Relaxed surfaces of GaCr4B4 (Pmmm)

Miller indices refer to the conventional cell with roughly a = 2.9 Å, b = 2.9 Å, c = 18.7 Å. A slab's termination, or an adsorbate's site, needn't be the most stable one. Unless it was free, the lattice is the bulk crystal's, which may come from another functional.

A (001) slab (16 B, 16 Cr and 4 Ga atoms), relaxed in RPBE with the first 28 atoms held:
36
Lattice="4.1737 0 0 0.0056 4.1739 0 0 0 32.0293" pbc="T T F"
Cr 2.087 0 5.853
Cr 0.003 2.087 5.853
Ga 0 0 7.543
Ga 2.09 2.087 7.543
Cr 2.087 0 9.238
Cr 0.003 2.087 9.238
B 0 0 9.886
B 2.09 2.087 9.886
B 1.045 1.043 10.861
B 3.135 3.13 10.861
Cr 3.132 1.043 11.514
Cr 1.048 3.13 11.514
Cr 1.045 1.043 13.157
Cr 3.135 3.13 13.157
B 3.132 1.043 13.781
B 1.048 3.13 13.781
B 2.087 0 14.735
B 0.003 2.087 14.735
Cr 0 0 15.603
Cr 2.09 2.087 15.603
B 2.087 0 16.47
B 0.003 2.087 16.47
B 3.132 1.043 17.424
B 1.048 3.13 17.424
Cr 1.045 1.043 18.049
Cr 3.135 3.13 18.049
Cr 3.132 1.043 19.691
Cr 1.048 3.13 19.691
B 1.045 1.043 20.344
B 3.135 3.13 20.344
B 0 0 21.333
B 2.09 2.087 21.333
Cr 2.087 0 21.954
Cr 0.003 2.087 21.954
Ga 0 0 23.743
Ga 2.09 2.087 23.743

A (001) slab with H added as an adsorbate (32 B, 32 Cr, 8 Ga and 1 H atoms), relaxed in RPBE with the first 60 atoms held:
73
Lattice="-4.1681 4.1739 0 -4.1793 -4.1739 0 0 0 32.0293" pbc="T T F"
Ga -2.09 -2.087 5.786
Ga -4.174 0 5.786
Ga 0 0 5.786
Ga -2.084 2.087 5.786
Cr -4.177 -2.087 7.575
Cr -6.261 0 7.575
Cr -2.087 0 7.575
Cr -4.171 2.087 7.575
B -2.09 -2.087 8.197
B -4.174 0 8.197
B 0 0 8.197
B -2.084 2.087 8.197
B -3.135 -3.13 9.185
B -5.219 -1.043 9.185
B -1.045 -1.043 9.185
B -3.129 1.043 9.185
Cr -3.132 -1.043 9.838
Cr -5.216 1.043 9.838
Cr -1.042 1.043 9.838
Cr -3.126 3.13 9.838
Cr -3.135 -3.13 11.481
Cr -5.219 -1.043 11.481
Cr -1.045 -1.043 11.481
Cr -3.129 1.043 11.481
B -3.132 -1.043 12.105
B -5.216 1.043 12.105
B -1.042 1.043 12.105
B -3.126 3.13 12.105
B -4.177 -2.087 13.059
B -6.261 0 13.059
B -2.087 0 13.059
B -4.171 2.087 13.059
Cr -2.09 -2.087 13.927
Cr -4.174 0 13.927
Cr 0 0 13.927
Cr -2.084 2.087 13.927
B -4.177 -2.087 14.794
B -6.261 0 14.794
B -2.087 0 14.794
B -4.171 2.087 14.794
B -3.132 -1.043 15.748
B -5.216 1.043 15.748
B -1.042 1.043 15.748
B -3.126 3.13 15.748
Cr -3.135 -3.13 16.372
Cr -5.219 -1.043 16.372
Cr -1.045 -1.043 16.372
Cr -3.129 1.043 16.372
Cr -3.132 -1.043 18.015
Cr -5.216 1.043 18.015
Cr -1.042 1.043 18.015
Cr -3.126 3.13 18.015
B -3.135 -3.13 18.668
B -5.219 -1.043 18.668
B -1.045 -1.043 18.668
B -3.129 1.043 18.668
B -2.09 -2.087 19.643
B -4.174 0 19.643
B 0 0 19.643
B -2.084 2.087 19.643
Cr -4.176 -2.088 20.284
Cr -6.261 0.001 20.284
Cr -2.093 0.006 20.285
Cr -4.165 2.081 20.285
Ga -2.076 -2.073 21.961
Ga -6.216 -2.04 22.011
Ga -4.221 -0.047 22.011
Ga -0.014 -0.014 21.961
Cr -2.111 0.024 23.612
Cr -4.147 2.063 23.612
Cr -4.081 -2.183 23.714
Cr -6.357 0.096 23.714
H -3.135 -3.13 24.933

A (001) slab with H added as an adsorbate (32 B, 32 Cr, 8 Ga and 1 H atoms), relaxed in RPBE with the first 56 atoms held:
73
Lattice="-4.1681 4.1739 0 -4.1793 -4.1739 0 0 0 32.0293" pbc="T T F"
Cr -4.177 -2.087 5.853
Cr -6.261 0 5.853
Cr -2.087 0 5.853
Cr -4.171 2.087 5.853
Ga -2.09 -2.087 7.543
Ga -4.174 0 7.543
Ga 0 0 7.543
Ga -2.084 2.087 7.543
Cr -4.177 -2.087 9.238
Cr -6.261 0 9.238
Cr -2.087 0 9.238
Cr -4.171 2.087 9.238
B -2.09 -2.087 9.886
B -4.174 0 9.886
B 0 0 9.886
B -2.084 2.087 9.886
B -3.135 -3.13 10.861
B -5.219 -1.043 10.861
B -1.045 -1.043 10.861
B -3.129 1.043 10.861
Cr -3.132 -1.043 11.514
Cr -5.216 1.043 11.514
Cr -1.042 1.043 11.514
Cr -3.126 3.13 11.514
Cr -3.135 -3.13 13.157
Cr -5.219 -1.043 13.157
Cr -1.045 -1.043 13.157
Cr -3.129 1.043 13.157
B -3.132 -1.043 13.781
B -5.216 1.043 13.781
B -1.042 1.043 13.781
B -3.126 3.13 13.781
B -4.177 -2.087 14.735
B -6.261 0 14.735
B -2.087 0 14.735
B -4.171 2.087 14.735
Cr -2.09 -2.087 15.603
Cr -4.174 0 15.603
Cr 0 0 15.603
Cr -2.084 2.087 15.603
B -4.177 -2.087 16.47
B -6.261 0 16.47
B -2.087 0 16.47
B -4.171 2.087 16.47
B -3.132 -1.043 17.424
B -5.216 1.043 17.424
B -1.042 1.043 17.424
B -3.126 3.13 17.424
Cr -3.135 -3.13 18.049
Cr -5.219 -1.043 18.049
Cr -1.045 -1.043 18.049
Cr -3.129 1.043 18.049
Cr -3.132 -1.043 19.691
Cr -5.216 1.043 19.691
Cr -1.042 1.043 19.691
Cr -3.126 3.13 19.691
B -3.139 -3.135 20.348
B -5.218 -1.042 20.34
B -1.041 -1.039 20.348
B -3.13 1.042 20.34
B -2.09 -2.087 21.311
B -4.174 0 21.317
B 0 0 21.347
B -2.084 2.087 21.316
Cr -4.174 -2.066 21.966
Cr -6.24 0.003 21.966
Cr -2.108 -0.003 21.966
Cr -4.174 2.066 21.966
Ga -2.09 -2.087 23.625
Ga -2.084 2.087 23.63
Ga -4.174 0 23.811
Ga 0 0 23.77
H -4.174 0 25.385

A (001) slab with S added as an adsorbate (32 B, 32 Cr, 8 Ga and 1 S atoms), relaxed in RPBE with the first 60 atoms held:
73
Lattice="-4.1681 4.1739 0 -4.1793 -4.1739 0 0 0 32.0293" pbc="T T F"
Ga -2.09 -2.087 5.786
Ga -4.174 0 5.786
Ga 0 0 5.786
Ga -2.084 2.087 5.786
Cr -4.177 -2.087 7.575
Cr -6.261 0 7.575
Cr -2.087 0 7.575
Cr -4.171 2.087 7.575
B -2.09 -2.087 8.197
B -4.174 0 8.197
B 0 0 8.197
B -2.084 2.087 8.197
B -3.135 -3.13 9.185
B -5.219 -1.043 9.185
B -1.045 -1.043 9.185
B -3.129 1.043 9.185
Cr -3.132 -1.043 9.838
Cr -5.216 1.043 9.838
Cr -1.042 1.043 9.838
Cr -3.126 3.13 9.838
Cr -3.135 -3.13 11.481
Cr -5.219 -1.043 11.481
Cr -1.045 -1.043 11.481
Cr -3.129 1.043 11.481
B -3.132 -1.043 12.105
B -5.216 1.043 12.105
B -1.042 1.043 12.105
B -3.126 3.13 12.105
B -4.177 -2.087 13.059
B -6.261 0 13.059
B -2.087 0 13.059
B -4.171 2.087 13.059
Cr -2.09 -2.087 13.927
Cr -4.174 0 13.927
Cr 0 0 13.927
Cr -2.084 2.087 13.927
B -4.177 -2.087 14.794
B -6.261 0 14.794
B -2.087 0 14.794
B -4.171 2.087 14.794
B -3.132 -1.043 15.748
B -5.216 1.043 15.748
B -1.042 1.043 15.748
B -3.126 3.13 15.748
Cr -3.135 -3.13 16.372
Cr -5.219 -1.043 16.372
Cr -1.045 -1.043 16.372
Cr -3.129 1.043 16.372
Cr -3.132 -1.043 18.015
Cr -5.216 1.043 18.015
Cr -1.042 1.043 18.015
Cr -3.126 3.13 18.015
B -3.135 -3.13 18.668
B -5.219 -1.043 18.668
B -1.045 -1.043 18.668
B -3.129 1.043 18.668
B -2.09 -2.087 19.643
B -4.174 0 19.643
B 0 0 19.643
B -2.084 2.087 19.643
Cr -4.166 -2.087 20.285
Cr -6.26 0.01 20.285
Cr -2.087 -0.01 20.285
Cr -4.181 2.087 20.285
Ga -2.084 2.087 21.871
Ga -4.174 0 22.003
Ga 0 0 22.005
Ga -2.09 -2.087 22.087
Cr -4.291 -2.087 23.673
Cr -6.261 -0.115 23.673
Cr -2.087 0.115 23.673
Cr -4.056 2.087 23.673
S -2.084 2.087 25.137

A (001) slab (32 B, 32 Cr and 8 Ga atoms), relaxed in RPBE with the first 60 atoms held:
72
Lattice="-4.1681 4.1739 0 -4.1793 -4.1739 0 0 0 32.0293" pbc="T T F"
Ga -2.09 -2.087 5.786
Ga -4.174 0 5.786
Ga 0 0 5.786
Ga -2.084 2.087 5.786
Cr -4.177 -2.087 7.575
Cr -6.261 0 7.575
Cr -2.087 0 7.575
Cr -4.171 2.087 7.575
B -2.09 -2.087 8.197
B -4.174 0 8.197
B 0 0 8.197
B -2.084 2.087 8.197
B -3.135 -3.13 9.185
B -5.219 -1.043 9.185
B -1.045 -1.043 9.185
B -3.129 1.043 9.185
Cr -3.132 -1.043 9.838
Cr -5.216 1.043 9.838
Cr -1.042 1.043 9.838
Cr -3.126 3.13 9.838
Cr -3.135 -3.13 11.481
Cr -5.219 -1.043 11.481
Cr -1.045 -1.043 11.481
Cr -3.129 1.043 11.481
B -3.132 -1.043 12.105
B -5.216 1.043 12.105
B -1.042 1.043 12.105
B -3.126 3.13 12.105
B -4.177 -2.087 13.059
B -6.261 0 13.059
B -2.087 0 13.059
B -4.171 2.087 13.059
Cr -2.09 -2.087 13.927
Cr -4.174 0 13.927
Cr 0 0 13.927
Cr -2.084 2.087 13.927
B -4.177 -2.087 14.794
B -6.261 0 14.794
B -2.087 0 14.794
B -4.171 2.087 14.794
B -3.132 -1.043 15.748
B -5.216 1.043 15.748
B -1.042 1.043 15.748
B -3.126 3.13 15.748
Cr -3.135 -3.13 16.372
Cr -5.219 -1.043 16.372
Cr -1.045 -1.043 16.372
Cr -3.129 1.043 16.372
Cr -3.132 -1.043 18.015
Cr -5.216 1.043 18.015
Cr -1.042 1.043 18.015
Cr -3.126 3.13 18.015
B -3.135 -3.13 18.668
B -5.219 -1.043 18.668
B -1.045 -1.043 18.668
B -3.129 1.043 18.668
B -2.09 -2.087 19.643
B -4.174 0 19.643
B 0 0 19.643
B -2.084 2.087 19.643
Cr -4.176 -2.087 20.286
Cr -6.261 0 20.286
Cr -2.087 0 20.286
Cr -4.171 2.087 20.286
Ga -2.09 -2.087 21.99
Ga -4.174 0 21.986
Ga 0 0 21.986
Ga -2.084 2.087 21.982
Cr -4.181 -2.087 23.677
Cr -6.261 -0.005 23.677
Cr -2.087 0.005 23.677
Cr -4.166 2.087 23.677
